Relaxed structures from a DFT study of one Ir atom on free-standing pristine monolayer GaS

They can include metastable forms and reference structures, such as a clean host or a free molecule. Learned potentials proposed many of the starting structures, and made any amorphous part.

A slab (Ga32IrS32, net moment 3 μB), relaxed in r2SCAN+rVV10:
65
Lattice="14.3082 0 0 -7.1541 12.3913 0 0 0 19" pbc="T T F"
S 5.369 1.037 6.545
S 12.5 1.048 6.478
S 1.82 1.052 6.482
S 3.582 4.133 6.544
S -0.001 4.167 6.474
S -1.794 7.226 6.526
S 1.788 7.228 6.529
S -3.547 10.309 6.475
S -0.002 10.328 6.529
S 3.545 10.309 6.474
S 7.157 10.303 6.478
S 8.945 1.038 6.555
S 7.151 4.13 6.564
S 10.722 4.125 6.559
S 5.37 7.229 6.555
S 8.932 7.225 6.558
Ga 0.006 2.086 7.501
Ga -5.346 11.355 7.501
Ga 5.348 11.35 7.496
Ga 3.586 2.072 7.642
Ga 7.151 2.062 7.634
Ga 10.739 2.057 7.638
Ga -1.785 5.163 7.597
Ga 1.785 5.162 7.597
Ga 5.361 5.164 7.634
Ga 8.938 5.162 7.637
Ga -3.577 8.266 7.597
Ga -0.004 8.26 7.596
Ga 3.572 8.266 7.598
Ga 7.15 8.274 7.638
Ga -1.792 11.357 7.597
Ga 1.79 11.353 7.598
Ga 0.012 2.105 9.934
Ga 5.326 11.337 9.925
Ga -5.325 11.35 9.934
Ga -1.789 5.159 10.037
Ga 1.788 5.161 10.04
Ga -3.581 8.264 10.037
Ga -0.006 8.258 10.033
Ga 3.572 8.263 10.04
Ga -1.792 11.361 10.04
Ga 1.786 11.355 10.04
Ga 10.739 2.045 10.103
Ga 3.552 2.052 10.108
Ga 7.147 2.062 10.072
Ga 5.358 5.16 10.072
Ga 8.936 5.161 10.073
Ga 7.14 8.28 10.103
S 1.651 0.954 11.125
S 5.367 1.018 11.147
S 8.937 1.014 11.145
S 12.651 0.957 11.093
S -0.002 4.116 11.1
S 3.564 4.141 11.147
S 7.149 4.129 11.147
S 10.739 4.129 11.135
S -1.794 7.226 11.108
S 1.781 7.229 11.108
S 5.346 7.234 11.145
S 8.944 7.237 11.135
S -3.591 10.332 11.101
S -0.004 10.321 11.109
S 3.589 10.334 11.101
S 7.153 10.479 11.093
Ir 0.028 0.021 12.526

A slab (Ga32IrS32, net moment 3 μB), relaxed in r2SCAN+rVV10:
65
Lattice="14.3082 0 0 -7.1541 12.3913 0 0 0 19" pbc="T T F"
S 12.353 0.938 6.81
S 1.86 0.98 6.974
S -0.012 4.218 6.98
S 8.92 7.217 7.119
S -0.018 10.317 7.133
S 3.552 10.295 7.15
S 5.318 1.044 7.241
S 8.902 1.029 7.15
S 7.121 4.131 7.152
S 10.728 4.141 7.178
S -1.792 7.21 7.203
S 1.773 7.183 7.242
S 5.348 7.202 7.152
S -3.595 10.332 7.204
S 7.159 10.321 7.177
S 3.526 4.103 7.289
Ga -0.092 2.011 7.549
Ga 10.742 2.034 8.158
Ga 7.139 2.082 8.249
Ga 8.908 5.167 8.225
Ga -3.614 8.24 8.218
Ga 3.582 8.241 8.249
Ga 7.139 8.232 8.225
Ga 1.763 11.345 8.217
Ga 5.342 11.387 8.157
Ga 3.5 2.027 8.341
Ga -1.765 5.126 8.258
Ga 1.715 5.117 8.344
Ga 5.354 5.158 8.277
Ga -0.009 8.278 8.261
Ga -1.779 11.345 8.26
Ga -5.386 11.4 8.254
Ga -0.18 1.949 9.91
Ga 10.8 2.061 10.631
Ga -3.602 8.247 10.633
Ga 5.395 11.424 10.631
Ga 7.182 2.084 10.672
Ga -1.749 5.187 10.737
Ga 5.345 5.153 10.714
Ga 8.916 5.171 10.663
Ga 7.146 8.238 10.663
Ga 0.012 8.301 10.692
Ga 3.606 8.278 10.672
Ga -5.325 11.384 10.734
Ga -1.749 11.351 10.692
Ga 1.796 11.365 10.654
Ga 3.486 1.979 10.819
Ga 1.665 5.129 10.821
S 5.433 1.033 11.74
S 8.997 1.049 11.696
S 10.723 4.124 11.689
S 8.935 7.226 11.746
S -1.818 7.29 11.713
S 1.821 7.29 11.74
S -3.539 10.272 11.711
S 7.144 10.327 11.688
S 3.618 10.368 11.696
S 12.579 1.07 11.759
S 3.546 4.114 11.77
S 7.155 4.134 11.767
S 5.368 7.23 11.767
S 0.037 10.349 11.781
Ir 0.435 2.315 12.021
S 2.075 0.744 12.189
S -0.108 4.521 12.19

A slab (Ga32IrS32, net moment 1 μB), relaxed in r2SCAN+rVV10:
65
Lattice="14.3082 0 0 -7.1541 12.3913 0 0 0 19" pbc="T T F"
S 1.837 1.055 6.479
S 12.523 1.055 6.479
S 0.026 4.183 6.472
S -1.764 7.244 6.528
S 1.815 7.244 6.529
S 5.392 7.237 6.545
S 8.968 7.237 6.545
S -3.52 10.323 6.478
S 0.026 10.347 6.527
S 3.572 10.323 6.478
S 7.18 10.302 6.477
S 5.39 1.058 6.561
S 8.97 1.058 6.561
S 3.606 4.14 6.557
S 7.18 4.147 6.563
S 10.755 4.14 6.557
Ga 0.026 2.1 7.494
Ga -5.33 11.356 7.503
Ga 5.381 11.355 7.503
Ga 3.59 2.076 7.639
Ga 7.18 2.085 7.638
Ga 10.77 2.076 7.639
Ga -1.756 5.18 7.598
Ga 1.808 5.18 7.598
Ga 5.39 5.181 7.634
Ga 8.97 5.181 7.634
Ga -3.551 8.278 7.598
Ga 0.026 8.279 7.596
Ga 3.603 8.278 7.598
Ga 7.18 8.265 7.642
Ga -1.766 11.37 7.599
Ga 1.818 11.37 7.599
Ga 0.026 2.128 9.923
Ga -5.316 11.344 9.936
Ga 5.368 11.343 9.936
Ga -1.759 5.183 10.04
Ga 1.811 5.183 10.04
Ga -3.554 8.276 10.041
Ga 0.026 8.283 10.034
Ga 3.606 8.276 10.041
Ga -1.766 11.376 10.039
Ga 1.818 11.376 10.039
Ga 3.582 2.085 10.104
Ga 7.18 2.087 10.074
Ga 10.778 2.085 10.105
Ga 5.392 5.186 10.072
Ga 8.968 5.186 10.072
Ga 7.18 8.308 10.109
S 1.681 0.973 11.092
S 5.386 1.042 11.137
S 8.975 1.042 11.137
S 12.68 0.972 11.092
S 0.026 4.132 11.101
S 3.589 4.161 11.146
S 7.18 4.15 11.148
S 10.771 4.16 11.146
S -1.759 7.249 11.109
S 1.811 7.249 11.109
S 5.378 7.249 11.146
S 8.982 7.249 11.146
S -3.564 10.35 11.099
S 0.026 10.347 11.11
S 3.615 10.35 11.099
S 7.18 10.504 11.133
Ir -7.129 12.387 12.528

A slab (Ga32IrS32, net moment 3 μB), relaxed in r2SCAN+rVV10:
65
Lattice="14.3082 0 0 -7.1541 12.3913 0 0 0 19" pbc="T T F"
S 5.353 1.04 6.742
S 8.933 1.039 6.741
S 1.77 1.065 6.722
S 12.521 1.064 6.712
S 7.144 4.139 6.734
S 3.573 4.157 6.743
S 10.717 4.154 6.745
S 1.787 7.243 6.749
S -3.579 10.32 6.713
S -0.016 10.329 6.734
S 3.546 10.318 6.701
S -0.01 4.155 6.771
S -1.811 7.242 6.751
S 7.141 10.331 6.831
S 5.407 7.273 6.882
S 8.881 7.271 6.883
Ga -0.011 2.082 7.826
Ga 3.561 2.083 7.794
Ga 7.143 2.077 7.813
Ga 10.73 2.078 7.789
Ga -1.809 5.186 7.833
Ga 1.791 5.187 7.832
Ga 5.369 5.156 7.844
Ga 8.92 5.153 7.844
Ga -0.013 8.268 7.819
Ga 3.557 8.285 7.848
Ga -5.335 11.391 7.786
Ga -1.805 11.358 7.808
Ga 1.776 11.355 7.803
Ga 5.302 11.39 7.769
Ga -3.58 8.283 7.853
Ga 7.144 8.335 8.05
Ga 3.577 2.072 10.235
Ga 10.723 2.053 10.229
Ga -1.809 11.344 10.247
Ga 1.772 11.341 10.243
Ga -5.312 11.405 10.211
Ga 5.263 11.391 10.194
Ga 7.145 2.061 10.253
Ga -0.007 2.159 10.267
Ga 5.353 5.116 10.271
Ga 8.942 5.106 10.27
Ga -1.812 5.194 10.271
Ga 1.797 5.199 10.269
Ga -3.584 8.273 10.288
Ga -0.013 8.265 10.26
Ga 3.561 8.274 10.283
Ga 7.151 8.27 10.54
S 5.349 1.024 11.312
S 8.942 1.02 11.308
S 3.557 4.11 11.343
S 10.739 4.093 11.337
S -0.005 4.219 11.337
S -0.017 10.333 11.323
S 1.762 1.18 11.439
S 7.145 4.101 11.356
S 5.282 7.137 11.363
S 9.011 7.124 11.364
S -1.795 7.251 11.353
S 1.775 7.255 11.35
S -3.587 10.345 11.352
S 3.549 10.344 11.351
S 12.542 1.193 11.463
Ir 7.115 11.783 11.607
S 7.164 9.742 12.299

A slab (Ga32IrS32, net moment 3 μB), relaxed in r2SCAN+rVV10:
65
Lattice="14.3082 0 0 -7.1541 12.3913 0 0 0 19" pbc="T T F"
S 12.372 1.12 6.798
S 7.157 10.161 6.807
S 1.829 1.054 6.96
S 5.345 1.034 7.233
S 8.922 1.048 7.229
S 3.567 4.114 7.233
S 7.137 4.122 7.17
S 10.71 4.127 7.247
S -0.011 4.159 7.237
S -1.784 7.232 7.192
S 1.797 7.245 7.195
S 5.367 7.205 7.228
S 8.928 7.214 7.247
S -3.558 10.304 7.238
S 0.018 10.327 7.194
S 3.661 10.376 7.345
Ga -0.117 1.989 7.979
Ga -5.487 11.297 7.992
Ga 5.616 11.508 8.003
Ga 3.495 2.019 8.271
Ga 10.784 2.015 8.253
Ga 7.134 2.084 8.285
Ga 5.371 5.139 8.285
Ga 8.902 5.141 8.288
Ga -1.818 5.184 8.289
Ga 1.804 5.183 8.288
Ga -3.575 8.227 8.289
Ga 0.006 8.266 8.277
Ga 3.596 8.251 8.292
Ga 7.136 8.333 8.254
Ga -1.763 11.363 8.288
Ga 1.788 11.382 8.292
Ir 0.145 0.092 9.498
Ga 3.495 2.019 10.736
Ga 10.786 2.015 10.747
Ga 7.135 2.084 10.716
Ga 5.371 5.139 10.716
Ga 8.902 5.141 10.712
Ga -1.817 5.183 10.712
Ga 1.805 5.184 10.714
Ga -3.575 8.228 10.712
Ga 0.006 8.266 10.723
Ga 3.596 8.251 10.708
Ga 7.137 8.334 10.746
Ga -1.763 11.364 10.714
Ga 1.788 11.382 10.708
Ga -0.112 1.985 11.025
Ga -5.488 11.303 11.011
Ga 5.618 11.51 10.995
S 3.663 10.377 11.653
S 5.347 1.034 11.77
S 8.923 1.048 11.771
S 3.568 4.115 11.77
S 7.138 4.123 11.831
S 10.71 4.127 11.753
S -0.01 4.158 11.764
S -1.784 7.232 11.808
S 1.798 7.245 11.805
S 5.368 7.206 11.772
S 8.929 7.214 11.754
S -3.559 10.305 11.763
S 0.019 10.327 11.806
S 1.832 1.056 12.051
S 12.373 1.119 12.202
S 7.158 10.162 12.194

A slab (Ga32IrS32, net moment 3 μB), relaxed in r2SCAN+rVV10:
65
Lattice="14.3082 0 0 -7.1541 12.3913 0 0 0 19" pbc="T T F"
S 1.892 1.099 6.79
S 0.035 4.302 6.901
S -3.395 10.262 6.87
S 5.452 1.041 7.073
S 12.574 1.063 7.119
S 7.179 4.145 7.128
S 3.628 4.204 7.076
S -1.743 7.249 7.098
S 7.217 10.355 7.102
S 10.736 4.094 7.202
S 8.916 7.248 7.196
S 1.887 7.341 7.161
S 0.152 10.352 7.158
S 9.031 1.031 7.263
S 5.409 7.306 7.262
S 3.849 10.48 7.657
Ga 0.131 2.196 7.845
Ga -5.166 11.402 7.817
Ga 3.604 2.082 8.033
Ga -1.75 5.177 8.141
Ga 1.806 5.218 8.117
Ga -3.542 8.289 8.129
Ga -1.733 11.342 8.106
Ga 7.195 2.088 8.219
Ga 5.406 5.188 8.22
Ga 8.947 5.165 8.241
Ga 0.042 8.284 8.205
Ga 10.848 2.041 8.336
Ga 7.196 8.377 8.327
Ga 3.638 8.299 8.377
Ga 1.855 11.391 8.376
Ga 5.816 11.603 8.576
Ga -5.209 11.442 10.238
Ga 0.151 2.168 10.277
Ga 3.527 2.038 10.471
Ga -1.832 5.127 10.58
Ga 1.715 5.101 10.561
Ga -0.064 8.226 10.643
Ga -3.633 8.25 10.57
Ga -1.889 11.325 10.551
Ga 7.108 2.065 10.65
Ga 5.342 5.128 10.652
Ga 8.896 5.141 10.671
Ir 6.842 12.208 10.676
Ga 10.751 1.961 10.812
Ga 3.479 8.103 10.782
Ga 7.07 8.344 10.804
Ga 1.596 11.356 10.78
S 1.776 1.022 11.634
S 5.274 1.008 11.612
S -0.065 4.017 11.612
S 3.512 4.065 11.618
S -3.723 10.335 11.596
S 10.71 4.127 11.712
S -1.862 7.193 11.663
S 8.925 7.223 11.704
Ga 4.996 11.161 11.731
S 8.833 1.034 11.809
S 7.111 4.108 11.756
S 1.65 7.085 11.759
S 5.314 7.14 11.808
S -0.202 10.282 11.753
S 3.133 10.075 12.037
S 12.32 1.002 12.21
S 7.015 10.185 12.202

A slab (Ga32IrS32, net moment 3 μB), relaxed in r2SCAN+rVV10:
65
Lattice="14.3082 0 0 -7.1541 12.3913 0 0 0 19" pbc="T T F"
S 7.153 10.376 6.452
S -3.466 10.293 6.836
S 3.463 10.293 6.835
S 1.828 1.057 6.943
S 12.477 1.056 6.943
S 7.153 4.132 6.945
S -1.785 7.208 6.949
S 1.781 7.208 6.949
S 5.374 1.043 6.957
S 8.931 1.043 6.957
S -0.002 4.088 6.971
S 3.584 4.133 6.964
S 10.721 4.133 6.964
S 5.347 7.223 6.975
S 8.958 7.223 6.975
S -0.002 10.329 6.985
Ga -5.298 11.286 7.735
Ga 5.296 11.285 7.735
Ga 7.152 8.381 7.788
Ga 3.599 2.075 8.047
Ga 7.153 2.076 8.039
Ga 10.706 2.075 8.047
Ga -1.783 5.149 8.034
Ga 1.779 5.149 8.034
Ga 5.375 5.151 8.041
Ga 8.931 5.151 8.041
Ga -0.002 8.241 8.031
Ga -3.551 8.281 8.033
Ga 3.548 8.281 8.033
Ga -1.785 11.373 8.037
Ga 1.781 11.373 8.037
Ga -0.002 2.011 8.055
Ir 7.153 10.466 9.028
Ga -0.002 2.032 10.485
Ga 3.572 2.05 10.482
Ga 10.733 2.05 10.482
Ga 7.153 2.079 10.48
Ga -1.788 5.164 10.47
Ga 1.785 5.164 10.47
Ga 5.386 5.187 10.469
Ga 8.92 5.187 10.469
Ga -3.574 8.303 10.467
Ga -0.002 8.253 10.465
Ga 3.571 8.303 10.467
Ga -1.832 11.373 10.475
Ga 1.829 11.373 10.475
Ga 7.153 8.692 10.815
Ga -5.652 11.178 10.886
Ga 5.649 11.178 10.886
S -0.001 4.121 11.533
S 3.585 4.141 11.532
S 10.72 4.14 11.532
S -1.794 7.231 11.533
S 1.791 7.231 11.533
S 5.382 7.282 11.479
S 8.923 7.282 11.479
S -0.001 10.339 11.498
S 1.784 1.024 11.56
S 5.369 1.04 11.553
S 8.937 1.04 11.552
S 12.521 1.024 11.56
S 7.153 4.145 11.558
S -3.577 10.325 11.593
S 3.574 10.325 11.593
S 7.153 10.32 12.548

A slab (Ga32IrS32, net moment 3 μB), relaxed in r2SCAN+rVV10:
65
Lattice="14.3082 0 0 -7.1541 12.3913 0 0 0 19" pbc="T T F"
S 7.151 10.329 7.017
S 5.364 1.032 7.213
S 8.942 1.032 7.213
S 1.794 1.06 7.172
S 12.513 1.061 7.171
S -0.001 4.125 7.22
S 3.577 4.129 7.21
S 7.153 4.13 7.211
S 10.727 4.13 7.211
S -1.794 7.23 7.219
S 1.791 7.23 7.219
S 5.343 7.208 7.172
S 8.962 7.21 7.171
S -3.551 10.316 7.171
S -0.002 10.328 7.21
S 3.548 10.316 7.171
Ga 7.152 8.203 8.195
Ga -5.313 11.388 8.199
Ga 5.309 11.39 8.201
Ga -0.001 2.046 8.282
Ga 3.574 2.066 8.282
Ga 7.153 2.065 8.283
Ga 10.732 2.066 8.282
Ga -1.791 5.162 8.284
Ga 1.788 5.162 8.284
Ga 5.363 5.163 8.283
Ga 8.942 5.164 8.282
Ga -3.594 8.27 8.282
Ga -0.002 8.262 8.284
Ga 3.591 8.269 8.281
Ga -1.79 11.357 8.283
Ga 1.787 11.356 8.283
Ir 7.153 10.326 9.5
Ga -0.001 2.047 10.72
Ga 3.575 2.067 10.72
Ga 7.154 2.065 10.72
Ga 10.732 2.066 10.72
Ga -1.791 5.163 10.718
Ga 1.789 5.162 10.718
Ga 5.363 5.164 10.72
Ga 8.942 5.164 10.72
Ga -3.594 8.27 10.72
Ga -0.001 8.262 10.719
Ga 3.593 8.27 10.719
Ga -1.791 11.357 10.721
Ga 1.788 11.357 10.721
Ga 7.155 8.201 10.801
Ga -5.316 11.39 10.804
Ga 5.311 11.391 10.802
S 5.364 1.032 11.79
S 8.942 1.032 11.791
S 1.794 1.061 11.83
S 12.513 1.061 11.831
S -0.002 4.126 11.783
S 3.578 4.13 11.793
S 7.153 4.13 11.791
S 10.727 4.13 11.792
S -1.794 7.231 11.783
S 1.793 7.231 11.783
S 5.345 7.21 11.828
S 8.963 7.21 11.83
S -3.553 10.317 11.83
S -0.002 10.328 11.792
S 3.549 10.317 11.83
S 7.151 10.328 11.983

A slab (Ga32IrS32, net moment 3 μB), relaxed in r2SCAN+rVV10:
65
Lattice="14.3082 0 0 -7.1541 12.3913 0 0 0 19" pbc="T T F"
S 8.919 1.018 6.745
S 12.499 1 6.721
S 0.004 4.136 6.709
S 7.15 4.118 6.736
S 10.729 4.117 6.744
S -1.786 7.216 6.735
S 5.351 7.205 6.746
S 8.94 7.219 6.743
S -3.556 10.306 6.7
S 7.124 10.314 6.718
S 1.786 1.021 6.84
S 1.786 7.204 6.752
S -0.014 10.319 6.751
S 3.56 10.307 6.773
S 5.303 1.048 6.885
S 3.569 4.057 6.886
Ga 10.722 2.043 7.794
Ga -0.051 2.082 7.786
Ga 7.156 2.073 7.846
Ga 5.384 5.149 7.846
Ga 8.935 5.15 7.814
Ga -1.781 5.152 7.807
Ga -0.002 8.249 7.82
Ga 3.566 8.233 7.835
Ga -3.57 8.255 7.804
Ga 7.142 8.255 7.792
Ga -5.361 11.287 7.775
Ga -1.802 11.331 7.849
Ga 1.765 11.35 7.834
Ga 5.354 11.343 7.831
Ga 1.768 5.15 7.853
Ga 3.516 2.021 8.055
Ga -0.075 2.102 10.21
Ga 10.729 2.061 10.234
Ga -1.769 5.157 10.247
Ga -3.556 8.258 10.244
Ga 7.166 8.263 10.232
Ga -5.337 11.255 10.2
Ga 7.2 2.079 10.273
Ga 1.78 5.154 10.289
Ga 5.414 5.192 10.272
Ga 8.949 5.159 10.254
Ga 3.561 8.225 10.272
Ga 0.001 8.25 10.261
Ga -1.793 11.339 10.285
Ga 1.753 11.349 10.271
Ga 5.287 11.308 10.272
Ga 3.568 2.059 10.545
S 8.972 1.027 11.343
S 10.746 4.121 11.311
S -1.789 7.213 11.324
S 8.952 7.235 11.309
S 5.392 7.254 11.34
S 3.501 10.277 11.339
S 5.485 1.006 11.366
S -0.015 4.12 11.356
S 7.183 4.139 11.358
S 3.63 4.244 11.367
S 1.77 7.213 11.353
S -3.576 10.292 11.357
S -0.017 10.302 11.352
S 12.401 0.936 11.452
S 7.005 10.267 11.466
Ir 0.537 0.277 11.596
S 2.28 1.335 12.3

A slab (Ga32IrS32, net moment 3 μB), relaxed in r2SCAN+rVV10:
65
Lattice="14.3082 0 0 -7.1541 12.3913 0 0 0 19" pbc="T T F"
S 1.997 1.149 6.731
S 12.314 1.149 6.732
S 3.625 4.162 7.239
S 7.155 4.16 7.204
S 10.685 4.161 7.24
S -1.786 7.21 7.214
S 1.787 7.21 7.213
S 0.001 10.307 7.203
S 5.386 1.048 7.266
S 8.925 1.048 7.266
S 5.406 7.28 7.304
S 8.904 7.28 7.305
S -3.512 10.307 7.258
S 3.513 10.306 7.258
S 7.155 10.39 7.27
S 0.001 4.007 7.351
Ga 0.002 1.718 7.906
Ga -5.198 11.606 8.025
Ga 5.201 11.604 8.022
Ga 3.524 2.066 8.253
Ga 7.155 2.117 8.315
Ga 10.786 2.066 8.254
Ga -1.81 5.141 8.297
Ga 1.811 5.141 8.297
Ga 5.401 5.186 8.327
Ga 8.909 5.186 8.326
Ga -3.565 8.223 8.342
Ga 0.001 8.241 8.299
Ga 3.566 8.222 8.342
Ga -1.728 11.37 8.318
Ga 1.729 11.37 8.318
Ga 7.155 8.364 8.432
Ir 7.155 12.083 9.342
Ga 7.155 2.09 10.737
Ga -1.798 5.108 10.709
Ga 1.799 5.107 10.709
Ga 0.001 8.226 10.746
Ga -1.767 11.347 10.741
Ga 1.769 11.347 10.741
Ga 3.487 2.001 10.757
Ga 10.822 2.001 10.758
Ga 5.386 5.144 10.758
Ga 8.924 5.144 10.757
Ga -3.564 8.21 10.769
Ga 3.565 8.21 10.769
Ga 0.002 1.594 10.929
Ga 7.155 8.321 10.895
Ga -5.502 11.44 11.086
Ga 5.504 11.439 11.087
S 0.001 3.912 11.561
S 5.366 1.031 11.766
S 8.944 1.031 11.766
S 3.586 4.098 11.781
S 10.724 4.099 11.781
S -1.765 7.165 11.825
S 1.766 7.165 11.825
S -3.576 10.308 11.766
S 0.001 10.294 11.832
S 3.577 10.308 11.765
S 7.155 4.12 11.863
S 5.348 7.195 11.851
S 8.962 7.194 11.851
S 1.925 1.077 12.212
S 12.386 1.077 12.212
S 7.156 10.196 12.269
